Relaxed structures from a DFT study of the Hf vacancy on Al/Hf-terminated CrB-type HfAl(001)

They can include metastable forms and reference structures, such as a clean host or a free molecule. Learned potentials proposed many of the starting structures, and made any amorphous part.

A slab (Al35Hf34), relaxed in r2SCAN with the first 28 atoms held:
69
Lattice="11.3745 -5.41 0 0 10.8201 0 0 0 24" pbc="T T F"
Hf 6.5 -1.761 6.5
Hf 9.749 -1.761 6.5
Al 1.625 0.76 6.5
Al 4.875 0.76 6.5
Al 8.125 0.76 6.5
Hf 1.625 3.649 6.5
Hf 4.875 3.649 6.5
Hf 8.125 3.649 6.5
Al 0 6.17 6.5
Al 3.25 6.17 6.5
Al 6.5 6.17 6.5
Al 9.75 6.17 6.5
Hf 0 9.059 6.5
Hf 3.25 9.059 6.5
Hf 8.125 -3.649 8.636
Al 1.625 -0.76 8.636
Al 4.875 -0.76 8.636
Al 8.125 -0.76 8.636
Hf 0 1.761 8.636
Hf 3.25 1.761 8.636
Hf 6.5 1.761 8.636
Hf 9.749 1.761 8.636
Al 0 4.65 8.636
Al 3.25 4.65 8.636
Al 6.5 4.65 8.636
Al 9.75 4.65 8.636
Hf 1.625 7.171 8.636
Hf 4.875 7.171 8.636
Hf 1.645 3.615 10.729
Hf 8.117 3.604 10.746
Hf 3.251 9.017 10.74
Hf 6.498 -1.803 10.762
Hf 9.768 -1.796 10.775
Al 8.105 0.749 10.774
Al 1.632 0.763 10.774
Al 4.888 0.753 10.78
Hf 4.835 3.628 10.808
Al 3.255 6.148 10.779
Al 0.01 6.161 10.754
Al 6.484 6.152 10.771
Al 9.748 6.153 10.761
Hf 0.007 9.037 10.781
Hf 8.133 -3.656 12.924
Al 4.847 -0.785 12.875
Al 8.124 -0.766 12.861
Al 1.683 -0.744 12.867
Hf 9.764 1.719 12.935
Al 0.064 4.648 12.853
Al 6.533 4.64 12.864
Al 9.696 4.631 12.858
Hf 1.616 7.226 12.899
Hf 11.348 -3.743 12.963
Hf 6.492 1.703 13.022
Hf 3.276 1.76 12.958
Al 3.15 4.728 12.991
Hf 4.886 7.115 12.971
Al 1.522 3.429 14.694
Hf 6.519 -1.843 14.846
Hf 9.791 -1.839 14.828
Hf 4.902 3.594 14.839
Hf 11.37 3.603 14.837
Hf 8.099 3.536 14.862
Hf 3.259 8.893 14.892
Al 1.707 0.557 15.135
Al 11.37 0.634 15.141
Al 6.588 6.029 15.145
Al 9.665 5.983 15.133
Al 4.798 0.56 15.156
Al 8.24 0.557 15.156

A slab (Al35Hf34), relaxed in r2SCAN with the first 28 atoms held:
69
Lattice="11.3745 -5.41 0 0 10.8201 0 0 0 24" pbc="T T F"
Hf 6.5 -1.761 6.5
Hf 9.749 -1.761 6.5
Al 1.625 0.76 6.5
Al 4.875 0.76 6.5
Al 8.125 0.76 6.5
Hf 1.625 3.649 6.5
Hf 4.875 3.649 6.5
Hf 8.125 3.649 6.5
Al 0 6.17 6.5
Al 3.25 6.17 6.5
Al 6.5 6.17 6.5
Al 9.75 6.17 6.5
Hf 0 9.059 6.5
Hf 3.25 9.059 6.5
Hf 8.125 -3.649 8.636
Al 1.625 -0.76 8.636
Al 4.875 -0.76 8.636
Al 8.125 -0.76 8.636
Hf 0 1.761 8.636
Hf 3.25 1.761 8.636
Hf 6.5 1.761 8.636
Hf 9.749 1.761 8.636
Al 0 4.65 8.636
Al 3.25 4.65 8.636
Al 6.5 4.65 8.636
Al 9.75 4.65 8.636
Hf 1.625 7.171 8.636
Hf 4.875 7.171 8.636
Hf 6.499 -1.804 10.747
Hf 1.625 3.59 10.679
Hf 8.125 3.606 10.747
Hf 9.776 -1.798 10.785
Al 1.625 0.745 10.805
Al 4.851 0.745 10.774
Al 8.148 0.744 10.767
Hf 4.848 3.612 10.785
Al 0.013 6.165 10.771
Al 3.237 6.165 10.771
Al 6.477 6.154 10.767
Al 9.774 6.155 10.774
Hf 0.024 9.037 10.779
Hf 3.226 9.037 10.78
Al 8.098 -0.775 12.848
Al 6.526 4.635 12.848
Hf 8.115 -3.663 12.913
Al 4.903 -0.781 12.865
Hf 6.51 1.747 12.912
Al 0.104 4.628 12.852
Al 3.146 4.628 12.852
Al 9.722 4.629 12.865
Hf 11.361 -3.713 13.009
Al 1.625 -0.693 12.992
Hf 3.263 1.697 13.009
Hf 9.773 1.671 12.999
Hf 4.852 7.082 12.998
Hf 1.625 7.238 12.958
Hf 6.522 -1.879 14.846
Hf 9.785 -1.827 14.82
Al 1.624 3.523 14.796
Hf 8.102 3.531 14.846
Hf 4.84 3.583 14.82
Hf 11.286 3.537 14.855
Hf 3.338 8.948 14.855
Al 8.079 0.548 15.136
Al 6.547 5.957 15.136
Al 5.036 0.604 15.153
Al 0.089 5.955 15.154
Al 3.162 5.955 15.155
Al 9.588 6.015 15.152

A slab (Al35Hf34), relaxed in r2SCAN with the first 28 atoms held:
69
Lattice="11.3745 -5.41 0 0 10.8201 0 0 0 24" pbc="T T F"
Hf 6.5 -1.761 6.5
Hf 9.749 -1.761 6.5
Al 1.625 0.76 6.5
Al 4.875 0.76 6.5
Al 8.125 0.76 6.5
Hf 1.625 3.649 6.5
Hf 4.875 3.649 6.5
Hf 8.125 3.649 6.5
Al 0 6.17 6.5
Al 3.25 6.17 6.5
Al 6.5 6.17 6.5
Al 9.75 6.17 6.5
Hf 0 9.059 6.5
Hf 3.25 9.059 6.5
Hf 8.125 -3.649 8.636
Al 1.625 -0.76 8.636
Al 4.875 -0.76 8.636
Al 8.125 -0.76 8.636
Hf 0 1.761 8.636
Hf 3.25 1.761 8.636
Hf 6.5 1.761 8.636
Hf 9.749 1.761 8.636
Al 0 4.65 8.636
Al 3.25 4.65 8.636
Al 6.5 4.65 8.636
Al 9.75 4.65 8.636
Hf 1.625 7.171 8.636
Hf 4.875 7.171 8.636
Hf 6.494 -1.808 10.739
Hf 1.625 3.61 10.713
Hf 8.131 3.603 10.739
Hf 9.785 -1.771 10.811
Al 8.105 0.742 10.762
Al 1.625 0.757 10.767
Al 4.881 0.757 10.762
Hf 4.84 3.638 10.811
Al 0.027 6.134 10.798
Al 3.223 6.134 10.799
Al 6.519 6.152 10.762
Al 9.743 6.167 10.762
Hf 0.003 9.021 10.76
Hf 3.247 9.021 10.76
Hf 11.357 -3.695 12.934
Al 4.885 -0.758 12.858
Al 8.076 -0.761 12.855
Al 1.625 -0.747 12.861
Hf 3.267 1.715 12.934
Hf 9.74 1.747 12.892
Al 6.55 4.649 12.855
Al 9.739 4.652 12.858
Hf 4.884 7.157 12.893
Hf 8.139 -3.66 12.956
Hf 6.486 1.749 12.957
Al 0.196 4.589 13.018
Al 3.054 4.589 13.017
Hf 1.625 7.204 12.98
Hf 9.686 -1.835 14.847
Hf 4.938 3.575 14.846
Hf 6.485 -1.844 14.856
Hf 8.14 3.566 14.856
Hf 11.372 3.581 14.858
Hf 3.251 8.989 14.858
Al 1.626 0.614 15.115
Al 4.817 0.589 15.146
Al 8.136 0.591 15.117
Al 6.49 6.001 15.117
Al 9.806 6 15.145
Al 11.099 0.664 15.175
Al 3.524 6.073 15.175

A slab (Al35Hf34), relaxed in r2SCAN with the first 28 atoms held:
69
Lattice="11.3745 -5.41 0 0 10.8201 0 0 0 24" pbc="T T F"
Hf 6.5 -1.761 6.5
Hf 9.749 -1.761 6.5
Al 1.625 0.76 6.5
Al 4.875 0.76 6.5
Al 8.125 0.76 6.5
Hf 1.625 3.649 6.5
Hf 4.875 3.649 6.5
Hf 8.125 3.649 6.5
Al 0 6.17 6.5
Al 3.25 6.17 6.5
Al 6.5 6.17 6.5
Al 9.75 6.17 6.5
Hf 0 9.059 6.5
Hf 3.25 9.059 6.5
Hf 8.125 -3.649 8.636
Al 1.625 -0.76 8.636
Al 4.875 -0.76 8.636
Al 8.125 -0.76 8.636
Hf 0 1.761 8.636
Hf 3.25 1.761 8.636
Hf 6.5 1.761 8.636
Hf 9.749 1.761 8.636
Al 0 4.65 8.636
Al 3.25 4.65 8.636
Al 6.5 4.65 8.636
Al 9.75 4.65 8.636
Hf 1.625 7.171 8.636
Hf 4.875 7.171 8.636
Hf 6.5 -1.81 10.738
Hf 4.854 3.6 10.714
Hf 0.01 9.024 10.728
Hf 9.748 -1.822 10.75
Al 8.159 0.739 10.771
Al 1.642 0.767 10.768
Al 4.867 0.753 10.767
Hf 1.657 3.624 10.775
Hf 8.1 3.622 10.823
Al 3.253 6.146 10.768
Al 6.48 6.128 10.809
Al 9.728 6.138 10.774
Al 0.001 6.17 10.771
Hf 3.249 9.037 10.772
Al 11.312 -0.752 12.833
Hf 11.36 -3.647 12.905
Al 8.085 -0.816 12.867
Al 1.56 -0.721 12.864
Al 4.946 -0.74 12.859
Hf 6.54 1.715 12.902
Al 9.84 4.605 12.879
Hf 1.677 7.188 12.932
Hf 8.121 -3.743 12.986
Hf 3.278 1.707 12.98
Hf 9.746 1.687 13.027
Al 3.4 4.649 12.978
Al 6.265 4.561 12.997
Hf 4.825 7.195 12.964
Al 1.573 3.605 14.617
Hf 8.151 3.586 14.823
Hf 6.473 -1.92 14.902
Hf 9.745 -1.829 14.85
Hf 0.062 8.914 14.927
Hf 3.252 9.176 14.851
Al 1.485 0.649 15.147
Al 5.076 0.612 15.137
Al 8.008 0.553 15.141
Al 0.172 5.937 15.132
Al 9.836 5.98 15.119
Al 6.459 5.973 15.175
Hf 3.205 6.166 15.307
